Crystal record: CdSn3At8 (Pm)

This crystal was derived from PbAt2 (R-3m; itself a constructed crystal) by replacing Pb by Cd, then replacing 75% of the Cd by Sn in an ordered pattern.

How was it computed?
Our DFT code relaxed the cell in r2SCAN+rVV10, with our DFT code's soft PAW datasets, plane waves to 620 eV, Gaussian smearing of 0.02 eV. That geometry also served for the hybrid HSE06 (VASP). A copy was also relaxed with rVV10 (our DFT code).

Computing times, on virtual CPUs of a shared AMD EPYC server
Method | k-points | One run
r2SCAN+rVV10 (our DFT code) | 6×3×2 | 94 s on 4 CPUs
rVV10 (our DFT code) | 6×3×2 | 2.3 min on 2 CPUs
HSE06 (VASP) | 4×2×1 | not given
One run is the wall time to compute the 12-atom cell from scratch, at fixed geometry with those k-points, plus any analysis of its bands, orbitals and charges, which differs between methods. Semilocal runs correct the energies, forces and stresses of HSE06 (VASP) for a coarse k-mesh, and a single run's time leaves them out.

Spin-orbit coupling splits the 6p bands of At by 2 eV or more, so the gaps, masses and densities of states of a method without it are rough. The HSE06 k-mesh is coarse, which can put its gap about 0.05 eV off.

Where are the atoms?
The crystal is monoclinic (Pm). Its primitive cell in POSCAR format:
CdSn3At8
1.0
-2.2391 -3.8783 0
-6.753 3.8989 -0.0107
2.2344 -1.29 -14.3744
Sn Cd At
3 1 8
Direct
0 0.9186 0.7521
0.5 0.4152 0.7489
0 0.0831 0.2492
0.5 0.5836 0.2498
0 0.7782 0.3755
0.5 0.308 0.3801
0 0.2023 0.6121
0.5 0.7063 0.6148
0.5 0.131 0.8893
0 0.6274 0.8858
0.5 0.8582 0.1185
0 0.3881 0.124

What is known of its stability?
At 0 K, rVV10 finds no imaginary vibration at the zone centre. Its r2SCAN+rVV10 energy of mixing from CdAt2 and SnAt2 in the R-3m structure is +6 meV/atom.

What does the calculation predict?
Method | Band gap (eV) | Formation energy (eV/atom) | Volume per atom (Å³) | Bulk modulus (GPa)
r2SCAN+rVV10 | 1.38 | −0.664 | 41.84 | 16
HSE06 | 1.71 | n/a | n/a | n/a
rVV10 | 0.99 | −0.591 | 42.70 | 18

In r2SCAN+rVV10 the gap is indirect; the valence edge is mainly At p. The hybrid DD-r2SCANH in our DFT code has no result, as it needs a permittivity, and no sound one was reached.